Relaxed crystal structures

Ba2SnO4 (I4/mmm), relaxed in r2SCAN+rVV10:
{"group": "I4/mmm", "cell": {"a": 4.141, "c": 13.269}, "sites": [["Ba", "4e", 0, 0, 0.3535], ["Sn", "2a", 0, 0, 0], ["O", "4c", 0, 0.5, 0], ["O", "4e", 0, 0, 0.1557]]}

Cd2SnO4 (Pbam), relaxed in r2SCAN+rVV10:
{"group": "Pbam", "cell": {"a": 5.575, "b": 9.876, "c": 3.191}, "sites": [["Sn", "2a", 0, 0, 0], ["Cd", "4h", 0.0605, 0.3233, 0.5], ["O", "4h", 0.2344, 0.0414, 0.5], ["O", "4g", 0.3633, 0.3076, 0]]}

SnI2Cl4 (Pca21), relaxed in r2SCAN+rVV10:
{"group": "Pca2_1", "cell": {"a": 10.11, "b": 10.378, "c": 9.6}, "sites": [["I", "4a", 0.2529, -0.0033, 0.1186], ["I", "4a", 0.082, -0.0074, 0.8704], ["Sn", "4a", 1.0041, 0.3963, 0.9375], ["Cl", "4a", 1.0086, 0.292, 0.149], ["Cl", "4a", 0.1909, 0.3491, 0.8117], ["Cl", "4a", 0.82, 0.3264, 0.8197], ["Cl", "4a", 0.9993, 0.6118, -0.0073]]}

Hg2SnCl4 (I4/m), relaxed in r2SCAN+rVV10:
{"group": "I4/m", "cell": {"a": 6.775, "c": 8.67}, "sites": [["Sn", "2a", 0, 0, 0], ["Hg", "4e", 0, 0, 0.3067], ["Cl", "8h", 0.3291, 0.1963, 0]]}

Hg2SnF4 (I4/m), relaxed in r2SCAN+rVV10:
{"group": "I4/m", "cell": {"a": 5.361, "c": 8.844}, "sites": [["Sn", "2a", 0, 0, 0], ["Hg", "4e", 0, 0, 0.3014], ["F", "8h", 0.3185, 0.2047, 0]]}

SnC2O4 (C2/c), relaxed in r2SCAN+rVV10:
{"group": "C2/c", "cell": {"a": 10.261, "b": 5.421, "c": 8.166, "beta": 124.76}, "sites": [["Sn", "4e", 0, 0.6245, 0.25], ["C", "8f", 0.1975, 0.2021, 0.5327], ["O", "8f", 0.066, 0.3096, 0.4596], ["O", "8f", 0.2519, 0.4735, 0.348]]}

Cs2SnCl4 (I4/mmm), relaxed in r2SCAN+rVV10:
{"group": "I4/mmm", "cell": {"a": 5.49, "c": 17.19}, "sites": [["Cs", "4e", 0, 0, 0.3598], ["Sn", "2a", 0, 0, 0], ["Cl", "4c", 0, 0.5, 0], ["Cl", "4e", 0, 0, 0.1633]]}
